Relaxed structures: FeCr2Te4

In FeCr2Te4, every Cr atom was replaced by Ti, Mn, Co or Ni. Each began in the structure of FeCr2Te4, and the atoms and the lattice relaxed within its symmetry.

FeCr2Te4 (C2/m), spin-polarized, relaxed in PBEsol (VASP):
{"group": "C2/m", "cell": {"a": 12.853, "b": 3.924, "c": 6.708, "beta": 120.2}, "sites": [["Cr", "4i", 0.2461, 0.5, 0.7302], ["Fe", "2a", 0, 0, 0], ["Te", "4i", 0.1135, 0, 0.4497], ["Te", "4i", 0.1223, 0.5, 0.9629]]}

FeCo2Te4 (C2/m), spin-polarized, relaxed in PBEsol (VASP):
{"group": "C2/m", "cell": {"a": 12.19, "b": 3.816, "c": 6.542, "beta": 120.54}, "sites": [["Co", "4i", 0.2409, 0.5, 0.7291], ["Fe", "2a", 0, 0, 0], ["Te", "4i", 0.1232, 0, 0.4581], ["Te", "4i", 0.1311, 0.5, 0.9719]]}

FeTi2Te4 (C2/m), held on the lattice of FeCr2Te4, spin-polarized, relaxed in PBEsol (VASP):
{"group": "C2/m", "cell": {"a": 12.852, "b": 3.924, "c": 6.708, "beta": 120.2}, "sites": [["Fe", "2a", 0, 0, 0], ["Te", "4i", 0.1064, 0, 0.4492], ["Te", "4i", 0.1165, 0.5, 0.9505], ["Ti", "4i", 0.2492, 0, 0.2677]]}
